Relaxed structures from a DFT study of Ti substituting for Sc at the Σ3 (112)[1-10] symmetric tilt grain boundary in L12 Al3Sc

They can include metastable forms and reference structures, such as a clean host or a free molecule. Learned potentials proposed many of the starting structures, and made any amorphous part.

A periodic cell (Al180Sc59Ti), relaxed in r2SCAN with the first 40 atoms held:
240
Lattice="11.5587 7.0782 0 -11.5587 7.0782 0 0 0 25.6101" pbc="T T T"
Sc 0 2.244 0.125
Sc 0 9.322 0.125
Al -7.167 4.613 0.354
Al -4.392 4.613 0.354
Al 4.392 4.613 0.354
Al 7.167 4.613 0.354
Al -1.486 4.699 0.416
Al 1.485 4.699 0.416
Al -1.486 11.777 0.416
Al 1.485 11.777 0.416
Sc -2.957 2.21 0.86
Sc 2.957 2.21 0.86
Al -5.78 9.195 0.866
Al 5.779 9.195 0.866
Sc -2.957 9.288 0.86
Sc 2.957 9.288 0.86
Al -10.169 7.025 1.826
Al -1.39 7.025 1.826
Al 1.39 7.025 1.826
Al 10.169 7.025 1.826
Al -7.186 6.944 1.862
Al -4.374 6.944 1.862
Al 4.373 6.943 1.862
Al 7.185 6.943 1.862
Al -5.78 4.835 23.697
Sc -2.883 4.805 23.654
Sc 2.883 4.805 23.654
Al 5.779 4.835 23.697
Sc -2.883 11.883 23.654
Sc 2.883 11.883 23.654
Al 0 4.733 23.753
Al 0 11.811 23.753
Al -9.997 7.127 24.718
Al -1.562 7.127 24.718
Al 1.562 7.127 24.718
Al 9.997 7.127 24.718
Al -7.208 7.172 24.718
Al -4.351 7.172 24.718
Al 4.351 7.172 24.718
Al 7.208 7.172 24.718
Al -2.9 4.567 2.748
Al 2.902 4.566 2.747
Al -2.9 11.645 2.747
Al 2.901 11.643 2.747
Sc -5.779 4.559 2.78
Sc 0.001 4.613 2.781
Sc 5.78 4.559 2.779
Sc 0.001 11.69 2.78
Al -1.423 2.214 3.414
Al 1.424 2.216 3.416
Al -1.423 9.293 3.416
Al 1.422 9.293 3.417
Al -7.221 9.273 3.476
Al -4.336 9.275 3.478
Al 4.335 9.273 3.475
Al 7.224 9.274 3.476
Sc -8.675 6.955 4.361
Al -5.779 6.955 4.359
Sc -2.883 6.96 4.363
Al 0.001 6.977 4.357
Sc 2.885 6.955 4.361
Al 5.78 6.953 4.359
Sc 8.675 6.958 4.362
Al 0 14.052 4.356
Al -7.225 4.6 5.234
Al -4.33 4.602 5.234
Al -1.444 4.613 5.231
Al 1.446 4.611 5.228
Al 4.336 4.598 5.234
Al 7.229 4.601 5.232
Al -1.444 11.69 5.227
Al 1.443 11.686 5.228
Al -2.88 2.244 5.992
Sc 0 2.245 5.981
Al 2.885 2.242 5.991
Sc -5.771 9.304 6.014
Al -2.881 9.318 6.001
Sc -0.008 9.325 5.993
Al 2.879 9.32 5.992
Sc 5.779 9.302 6.004
Al -7.231 6.94 6.865
Al -4.321 6.945 6.869
Al 4.33 6.938 6.868
Al 7.234 6.939 6.867
Al -10.121 6.951 6.877
Al -1.442 6.957 6.878
Al 1.44 6.953 6.874
Al 10.119 6.953 6.877
Al -5.779 4.574 7.758
Sc -2.894 4.605 7.784
Al 0.001 4.602 7.754
Sc 2.897 4.593 7.772
Al 5.783 4.571 7.762
Sc -2.891 11.675 7.771
Al -0.003 11.676 7.76
Sc 2.892 11.671 7.772
Al -1.431 2.226 8.48
Al 1.433 2.226 8.484
Al -7.221 9.283 8.475
Al -4.306 9.29 8.507
Al -1.453 9.311 8.516
Al 1.424 9.31 8.485
Al 4.329 9.277 8.474
Al 7.23 9.278 8.474
Sc -5.778 6.931 9.337
Sc 5.788 6.919 9.347
Al -8.657 6.938 9.388
Al 2.907 6.938 9.388
Al 8.656 6.924 9.407
Al -2.903 6.969 9.407
Sc 0.002 6.963 9.407
Sc -0.01 14.028 9.419
Al -1.506 4.693 10.394
Al 1.499 4.681 10.384
Al -1.532 11.714 10.421
Al 1.489 11.756 10.385
Al -7.196 4.646 10.492
Al 4.374 4.643 10.503
Al 7.235 4.598 10.537
Al -4.353 4.664 10.528
Sc -2.883 2.258 10.847
Sc 2.896 2.259 10.846
Ti -2.886 9.317 10.822
Sc 2.875 9.339 10.846
Al 0.002 2.334 10.944
Al -5.749 9.293 10.879
Al 5.778 9.304 10.888
Al -0.033 9.402 10.941
Al -9.997 7.029 11.913
Al -7.19 6.982 11.914
Al -4.323 7.017 11.899
Al 1.556 7.03 11.912
Al 4.35 6.981 11.914
Al 7.21 6.968 11.917
Al 9.998 7.017 11.919
Al -1.575 7.054 11.895
Sc -0.004 4.846 12.928
Sc 0.012 11.92 12.948
Al -7.147 9.552 13.139
Al -4.348 9.559 13.102
Al -1.479 2.381 13.213
Al 1.488 2.387 13.212
Al -1.533 9.476 13.165
Al 1.478 9.456 13.205
Al 4.393 9.543 13.151
Al 7.164 9.546 13.152
Sc -2.96 4.877 13.644
Al 5.786 4.968 13.647
Sc 2.957 4.867 13.661
Al -5.779 4.961 13.66
Sc 2.96 11.945 13.659
Sc -2.953 11.957 13.668
Al -10.164 7.137 14.626
Al -1.391 7.143 14.611
Al 1.39 7.136 14.628
Al 10.175 7.14 14.632
Al -4.372 7.219 14.645
Al -7.183 7.22 14.659
Al 4.375 7.216 14.659
Al 7.189 7.221 14.664
Al -2.899 2.519 15.54
Al 2.909 2.511 15.54
Al -2.9 9.594 15.527
Al 2.894 9.588 15.541
Sc 0.005 2.47 15.578
Sc -5.764 9.605 15.552
Sc -0.014 9.551 15.552
Sc 5.778 9.598 15.577
Al -1.418 4.87 16.198
Al 1.427 4.864 16.21
Al -1.424 11.945 16.215
Al 1.42 11.941 16.207
Al -7.223 4.882 16.268
Al -4.335 4.887 16.262
Al 4.34 4.879 16.27
Al 7.226 4.886 16.272
Al -5.777 7.205 17.147
Al 0 7.185 17.143
Al 0.001 0.103 17.152
Sc -8.674 7.196 17.156
Sc -2.884 7.201 17.151
Sc 2.885 7.195 17.156
Al 5.781 7.201 17.155
Sc 8.676 7.202 17.157
Al -1.443 2.466 18.022
Al 1.447 2.464 18.023
Al -1.443 9.544 18.014
Al 1.44 9.541 18.015
Al -7.222 9.552 18.02
Al -4.335 9.554 18.02
Al 4.331 9.552 18.025
Al 7.225 9.553 18.029
Sc -5.779 4.849 18.797
Al -2.881 4.833 18.785
Sc 0.001 4.829 18.774
Al 2.882 4.83 18.786
Sc 5.781 4.848 18.8
Al -2.881 11.911 18.788
Sc 0.001 11.905 18.778
Al 2.881 11.909 18.786
Al -10.118 7.195 19.67
Al -7.229 7.21 19.658
Al -4.326 7.21 19.657
Al -1.44 7.197 19.665
Al 1.438 7.196 19.667
Al 4.327 7.208 19.66
Al 7.232 7.21 19.661
Al 10.12 7.198 19.671
Al 0.001 2.466 20.55
Al -0.001 9.543 20.547
Al -5.779 9.57 20.549
Sc -2.893 2.475 20.566
Sc 2.894 2.474 20.565
Sc -2.894 9.552 20.561
Sc 2.893 9.552 20.564
Al 5.779 9.571 20.552
Al -1.432 4.84 21.28
Al 1.432 4.84 21.28
Al -7.229 4.863 21.274
Al -4.328 4.865 21.272
Al 4.33 4.862 21.275
Al 7.231 4.863 21.273
Al -1.432 11.916 21.281
Al 1.432 11.917 21.281
Sc -5.778 7.211 22.137
Sc 5.78 7.21 22.138
Sc 0 0.1 22.209
Al -8.655 7.205 22.188
Al -2.903 7.206 22.185
Sc 0 7.179 22.207
Al 2.902 7.205 22.188
Al 8.656 7.205 22.187
Al -1.494 2.384 23.177
Al 1.493 2.385 23.177
Al -1.494 9.463 23.176
Al 1.493 9.463 23.177
Al -7.2 9.495 23.287
Al -4.359 9.497 23.284
Al 4.358 9.495 23.286
Al 7.198 9.496 23.285

A periodic cell (Al180Sc59Ti), relaxed in r2SCAN with the first 40 atoms held:
240
Lattice="11.5587 7.0782 0 -11.5587 7.0782 0 0 0 25.6101" pbc="T T T"
Sc 0 2.244 0.125
Sc 0 9.322 0.125
Al -7.167 4.613 0.354
Al -4.392 4.613 0.354
Al 4.392 4.613 0.354
Al 7.167 4.613 0.354
Al -1.486 4.699 0.416
Al 1.485 4.699 0.416
Al -1.486 11.777 0.416
Al 1.485 11.777 0.416
Sc -2.957 2.21 0.86
Sc 2.957 2.21 0.86
Al -5.78 9.195 0.866
Al 5.779 9.195 0.866
Sc -2.957 9.288 0.86
Sc 2.957 9.288 0.86
Al -10.169 7.025 1.826
Al -1.39 7.025 1.826
Al 1.39 7.025 1.826
Al 10.169 7.025 1.826
Al -7.186 6.944 1.862
Al -4.374 6.944 1.862
Al 4.373 6.943 1.862
Al 7.185 6.943 1.862
Al -5.78 4.835 23.697
Sc -2.883 4.805 23.654
Sc 2.883 4.805 23.654
Al 5.779 4.835 23.697
Sc -2.883 11.883 23.654
Sc 2.883 11.883 23.654
Al 0 4.733 23.753
Al 0 11.811 23.753
Al -9.997 7.127 24.718
Al -1.562 7.127 24.718
Al 1.562 7.127 24.718
Al 9.997 7.127 24.718
Al -7.208 7.172 24.718
Al -4.351 7.172 24.718
Al 4.351 7.172 24.718
Al 7.208 7.172 24.718
Al -2.899 4.572 2.747
Al 2.902 4.572 2.746
Al -2.899 11.651 2.748
Al 2.902 11.651 2.747
Sc -5.778 4.564 2.78
Sc 0.001 4.617 2.781
Sc 5.78 4.563 2.781
Sc 0.001 11.695 2.782
Al -1.422 2.22 3.413
Al 1.423 2.221 3.414
Al -1.422 9.299 3.411
Al 1.424 9.3 3.413
Al -7.223 9.279 3.474
Al -4.335 9.281 3.475
Al 4.337 9.28 3.474
Al 7.225 9.281 3.475
Sc -8.674 6.967 4.362
Al -5.779 6.963 4.359
Sc -2.883 6.968 4.361
Al 0.002 6.984 4.353
Sc 2.886 6.967 4.36
Al 5.781 6.963 4.359
Sc 8.677 6.968 4.363
Al 0.002 14.063 4.356
Al -7.223 4.613 5.235
Al -4.33 4.613 5.231
Al -1.442 4.624 5.227
Al 1.446 4.622 5.226
Al 4.335 4.613 5.233
Al 7.228 4.613 5.233
Al -1.442 11.703 5.229
Al 1.447 11.702 5.228
Al -2.878 2.255 5.995
Sc 0.001 2.259 5.987
Al 2.882 2.256 5.996
Sc -5.78 9.317 6.006
Al -2.881 9.334 5.992
Sc 0.001 9.339 5.98
Al 2.884 9.335 5.993
Sc 5.783 9.317 6.006
Al -10.118 6.969 6.878
Al -7.232 6.957 6.869
Al -4.327 6.957 6.865
Al -1.438 6.972 6.872
Al 1.442 6.97 6.872
Al 4.33 6.956 6.864
Al 7.235 6.958 6.869
Al 10.122 6.971 6.879
Al -5.776 4.594 7.759
Sc -2.89 4.613 7.767
Al 0.002 4.623 7.753
Sc 2.895 4.613 7.766
Al 5.781 4.594 7.759
Sc -2.891 11.693 7.775
Al 0.002 11.7 7.757
Sc 2.896 11.693 7.775
Al -1.431 2.25 8.494
Al 1.436 2.251 8.494
Al -7.234 9.304 8.488
Al -4.331 9.302 8.48
Al -1.431 9.326 8.483
Al 1.436 9.327 8.483
Al 4.334 9.302 8.478
Al 7.237 9.304 8.489
Sc -5.779 6.953 9.343
Sc 5.782 6.953 9.343
Al -8.655 6.964 9.4
Al -2.902 6.959 9.388
Sc 0.002 6.989 9.407
Al 2.906 6.958 9.387
Al 8.659 6.964 9.401
Sc 0.002 14.064 9.415
Al -1.487 4.704 10.372
Al 1.493 4.704 10.371
Al -1.495 11.782 10.391
Al 1.5 11.781 10.39
Al -7.191 4.666 10.493
Al -4.35 4.666 10.488
Al 4.357 4.665 10.486
Al 7.198 4.666 10.492
Sc -2.864 2.286 10.882
Sc 2.869 2.286 10.883
Al -5.785 9.326 10.902
Al 5.79 9.325 10.902
Sc -2.885 9.357 10.853
Sc 2.89 9.357 10.854
Al 0.002 2.356 10.963
Al 0.002 9.432 10.952
Al -10.003 7.037 11.931
Al -7.21 6.99 11.921
Al -4.354 6.987 11.918
Al -1.558 7.035 11.911
Al 1.561 7.037 11.911
Al 4.358 6.988 11.919
Al 7.213 6.989 11.92
Al 10.007 7.036 11.931
Sc 0.004 4.841 12.93
Sc 0.003 11.914 12.945
Al -7.173 9.528 13.18
Al -4.391 9.544 13.168
Al -1.485 9.455 13.224
Al 1.491 9.456 13.225
Al 4.395 9.544 13.168
Al 7.177 9.528 13.179
Al -1.427 2.385 13.269
Al 1.433 2.385 13.27
Sc -2.962 4.865 13.648
Sc 2.965 4.864 13.65
Al -5.781 4.952 13.67
Al 5.784 4.952 13.671
Sc -2.953 11.949 13.668
Sc 2.955 11.948 13.67
Al -10.18 7.144 14.649
Al -1.384 7.118 14.624
Al 1.388 7.117 14.625
Al 10.184 7.144 14.649
Al -7.188 7.206 14.67
Al -4.372 7.206 14.664
Al 4.376 7.207 14.665
Al 7.192 7.206 14.669
Ti 0 2.414 15.617
Al -2.864 2.489 15.553
Al 2.865 2.489 15.555
Sc 0.001 9.527 15.585
Sc -5.789 9.584 15.589
Al -2.902 9.578 15.552
Al 2.904 9.577 15.553
Sc 5.791 9.584 15.588
Al -1.389 4.803 16.172
Al 1.39 4.804 16.171
Al -1.416 11.93 16.209
Al 1.418 11.932 16.209
Al -7.221 4.866 16.277
Al -4.324 4.863 16.27
Al 4.325 4.862 16.271
Al 7.223 4.867 16.276
Al 0 0.111 17.143
Al 0 7.152 17.14
Sc -8.674 7.178 17.166
Al -5.776 7.186 17.159
Sc -2.875 7.17 17.151
Sc 2.875 7.168 17.152
Al 5.777 7.186 17.16
Sc 8.675 7.179 17.164
Al -1.427 2.449 17.994
Al 1.425 2.448 17.996
Al -7.235 9.539 18.029
Al -4.333 9.535 18.031
Al -1.445 9.526 18.026
Al 1.445 9.524 18.027
Al 4.332 9.535 18.03
Al 7.234 9.539 18.03
Sc -5.775 4.833 18.8
Al -2.877 4.811 18.781
Sc 0.001 4.812 18.773
Al 2.877 4.811 18.781
Sc 5.775 4.833 18.8
Al -2.883 11.893 18.79
Sc 0.001 11.901 18.772
Al 2.882 11.894 18.791
Al -10.123 7.188 19.671
Al -7.231 7.198 19.663
Al -4.324 7.196 19.659
Al -1.438 7.182 19.668
Al 1.437 7.181 19.668
Al 4.324 7.196 19.659
Al 7.231 7.199 19.662
Al 10.123 7.189 19.67
Al 0 2.453 20.541
Sc -2.888 2.465 20.557
Sc 2.886 2.465 20.558
Sc -2.894 9.542 20.566
Al 0 9.534 20.55
Sc 2.893 9.542 20.566
Al -5.782 9.561 20.554
Al 5.781 9.561 20.554
Al -1.431 4.828 21.281
Al 1.43 4.829 21.281
Al -7.228 4.854 21.276
Al -4.326 4.853 21.273
Al 4.327 4.853 21.274
Al 7.229 4.854 21.274
Al -1.432 11.909 21.281
Al 1.431 11.91 21.281
Sc -5.777 7.204 22.138
Sc 5.778 7.204 22.137
Sc 0 0.096 22.207
Al -8.655 7.202 22.187
Al -2.902 7.2 22.185
Sc 0 7.172 22.208
Al 2.901 7.199 22.186
Al 8.655 7.202 22.186
Al -1.495 2.383 23.176
Al 1.494 2.383 23.176
Al -1.494 9.46 23.175
Al 1.492 9.46 23.176
Al -7.2 9.494 23.285
Al -4.361 9.495 23.281
Al 4.359 9.493 23.282
Al 7.198 9.495 23.283

A periodic cell (Al180Sc59Ti), relaxed in r2SCAN with the first 40 atoms held:
240
Lattice="11.5587 7.0782 0 -11.5587 7.0782 0 0 0 25.6101" pbc="T T T"
Sc 0 2.244 0.125
Sc 0 9.322 0.125
Al -7.167 4.613 0.354
Al -4.392 4.613 0.354
Al 4.392 4.613 0.354
Al 7.167 4.613 0.354
Al -1.486 4.699 0.416
Al 1.485 4.699 0.416
Al -1.486 11.777 0.416
Al 1.485 11.777 0.416
Sc -2.957 2.21 0.86
Sc 2.957 2.21 0.86
Al -5.78 9.195 0.866
Al 5.779 9.195 0.866
Sc -2.957 9.288 0.86
Sc 2.957 9.288 0.86
Al -10.169 7.025 1.826
Al -1.39 7.025 1.826
Al 1.39 7.025 1.826
Al 10.169 7.025 1.826
Al -7.186 6.944 1.862
Al -4.374 6.944 1.862
Al 4.373 6.943 1.862
Al 7.185 6.943 1.862
Al -5.78 4.835 23.697
Sc -2.883 4.805 23.654
Sc 2.883 4.805 23.654
Al 5.779 4.835 23.697
Sc -2.883 11.883 23.654
Sc 2.883 11.883 23.654
Al 0 4.733 23.753
Al 0 11.811 23.753
Al -9.997 7.127 24.718
Al -1.562 7.127 24.718
Al 1.562 7.127 24.718
Al 9.997 7.127 24.718
Al -7.208 7.172 24.718
Al -4.351 7.172 24.718
Al 4.351 7.172 24.718
Al 7.208 7.172 24.718
Al -2.9 4.57 2.747
Al 2.901 4.573 2.747
Al 2.902 11.648 2.746
Al -2.899 11.651 2.748
Sc -5.779 4.561 2.779
Sc 0 4.614 2.78
Sc 5.78 4.563 2.782
Sc 0.002 11.692 2.78
Al -1.425 2.216 3.411
Al 1.422 2.219 3.412
Al -1.422 9.296 3.412
Al 1.425 9.295 3.413
Al -7.222 9.278 3.474
Al -4.335 9.279 3.475
Al 4.337 9.275 3.472
Al 7.223 9.277 3.473
Sc -8.674 6.964 4.359
Al -5.779 6.96 4.358
Sc -2.883 6.965 4.36
Al 0.003 6.98 4.353
Sc 2.891 6.963 4.369
Al 5.78 6.957 4.362
Sc 8.67 6.964 4.369
Al -0.001 14.058 4.353
Al -7.223 4.609 5.232
Al -4.332 4.609 5.231
Al -1.444 4.619 5.227
Al 1.445 4.619 5.223
Al 4.34 4.614 5.236
Al 7.224 4.614 5.234
Al -1.442 11.697 5.224
Al 1.448 11.696 5.226
Al -2.884 2.247 5.995
Sc -0.003 2.253 5.979
Al 2.883 2.252 5.99
Sc -5.778 9.322 6.007
Al -2.88 9.329 5.989
Sc 0.005 9.331 5.979
Al 2.887 9.326 5.995
Sc 5.781 9.314 5.996
Al -4.326 6.95 6.863
Al 4.351 6.947 6.889
Al 7.211 6.947 6.888
Al -10.117 6.962 6.872
Al -7.23 6.95 6.863
Al -1.438 6.963 6.872
Al 1.448 6.964 6.873
Al 10.114 6.965 6.873
Al -0.001 4.615 7.749
Al 0.004 11.693 7.748
Al -5.777 4.582 7.763
Sc -2.898 4.597 7.772
Sc 2.89 4.604 7.758
Al 5.781 4.625 7.788
Sc -2.886 11.683 7.759
Sc 2.902 11.675 7.772
Al -1.435 2.233 8.474
Al 1.435 2.238 8.478
Al -7.225 9.299 8.47
Al -4.331 9.299 8.472
Al -1.431 9.315 8.476
Al 1.439 9.313 8.475
Al 4.347 9.266 8.475
Al 7.213 9.266 8.477
Sc -5.778 6.947 9.34
Ti 5.781 6.95 9.31
Al 2.947 6.948 9.382
Al 8.616 6.948 9.383
Al -8.654 6.953 9.385
Al -2.9 6.953 9.384
Sc 0.014 6.977 9.405
Sc -0.01 14.055 9.405
Al -1.496 4.696 10.375
Al 1.506 4.702 10.375
Al 4.384 4.689 10.437
Al 7.181 4.689 10.436
Al -1.501 11.781 10.375
Al 1.501 11.774 10.375
Al -7.188 4.647 10.489
Al -4.365 4.647 10.489
Sc -2.877 2.271 10.843
Sc 2.895 2.286 10.844
Sc 2.882 9.348 10.844
Sc -2.89 9.365 10.843
Al 0.006 2.344 10.941
Al -5.777 9.34 10.885
Al 5.781 9.257 10.87
Al -0.002 9.422 10.941
Al -9.992 7.034 11.907
Al -7.203 6.985 11.911
Al -4.352 6.983 11.91
Al -1.564 7.032 11.907
Al 1.58 7.029 11.907
Al 4.366 6.982 11.873
Al 7.195 6.981 11.871
Al 9.983 7.027 11.907
Sc 0.005 4.835 12.919
Sc 0.001 11.913 12.919
Al 4.397 9.53 13.145
Al 7.165 9.531 13.145
Al -1.478 2.378 13.212
Al 1.489 2.38 13.214
Al -7.162 9.534 13.159
Al -4.392 9.533 13.159
Al -1.484 9.457 13.213
Al 1.484 9.457 13.214
Sc 2.964 4.868 13.642
Al 5.781 4.964 13.643
Sc -2.962 11.947 13.642
Sc -2.956 4.86 13.653
Al -5.778 4.95 13.653
Sc 2.958 11.937 13.655
Al -10.171 7.127 14.622
Al -1.384 7.127 14.621
Al 1.396 7.129 14.623
Al 10.167 7.13 14.622
Al -7.185 7.207 14.657
Al -4.37 7.207 14.657
Al 4.38 7.21 14.655
Al 7.182 7.21 14.654
Al -2.9 2.501 15.539
Al 2.901 2.505 15.543
Al -2.9 9.584 15.542
Al 2.902 9.578 15.541
Sc 0 2.459 15.578
Sc 0.001 9.538 15.578
Sc -5.778 9.59 15.578
Sc 5.781 9.591 15.575
Al -1.421 4.854 16.208
Al 1.425 4.858 16.203
Al -1.423 11.935 16.204
Al 1.424 11.934 16.208
Al -7.223 4.871 16.268
Al -4.333 4.872 16.267
Al 4.336 4.877 16.265
Al 7.225 4.878 16.263
Al 0 0.094 17.15
Sc -8.675 7.187 17.155
Al -5.778 7.191 17.152
Sc -2.882 7.188 17.154
Al 0.001 7.172 17.15
Sc 2.885 7.189 17.159
Al 5.781 7.194 17.152
Sc 8.675 7.19 17.157
Al -1.444 2.456 18.021
Al 1.445 2.454 18.023
Al -7.226 9.543 18.027
Al -4.333 9.543 18.028
Al -1.445 9.534 18.021
Al 1.444 9.534 18.023
Al 4.332 9.544 18.026
Al 7.226 9.545 18.027
Sc -5.779 4.84 18.798
Al -2.881 4.824 18.788
Sc 0.002 4.82 18.776
Al 2.883 4.824 18.786
Sc 5.78 4.84 18.796
Al -2.882 11.901 18.786
Sc 0 11.899 18.776
Al 2.881 11.903 18.788
Al -10.12 7.189 19.67
Al -7.231 7.202 19.66
Al -4.326 7.203 19.66
Al -1.439 7.19 19.67
Al 1.439 7.189 19.671
Al 4.328 7.202 19.66
Al 7.232 7.203 19.66
Al 10.119 7.19 19.67
Al 0 2.46 20.55
Al 0 9.538 20.55
Sc -2.894 2.47 20.565
Sc 2.893 2.469 20.565
Sc -2.894 9.548 20.565
Sc 2.893 9.547 20.566
Al -5.779 9.566 20.552
Al 5.779 9.566 20.552
Al -1.432 4.834 21.281
Al 1.432 4.835 21.281
Al -7.229 4.859 21.275
Al -4.328 4.86 21.273
Al 4.33 4.859 21.275
Al 7.23 4.859 21.273
Al -1.432 11.912 21.281
Al 1.432 11.914 21.281
Sc -5.779 7.208 22.139
Sc 5.78 7.208 22.138
Sc 0 0.097 22.209
Al -8.656 7.202 22.187
Al -2.903 7.203 22.186
Sc 0 7.176 22.209
Al 2.903 7.202 22.188
Al 8.656 7.203 22.187
Al -1.494 2.384 23.177
Al 1.493 2.383 23.177
Al -1.494 9.461 23.177
Al 1.493 9.461 23.177
Al -7.2 9.494 23.285
Al -4.36 9.496 23.284
Al 4.358 9.494 23.285
Al 7.199 9.495 23.284
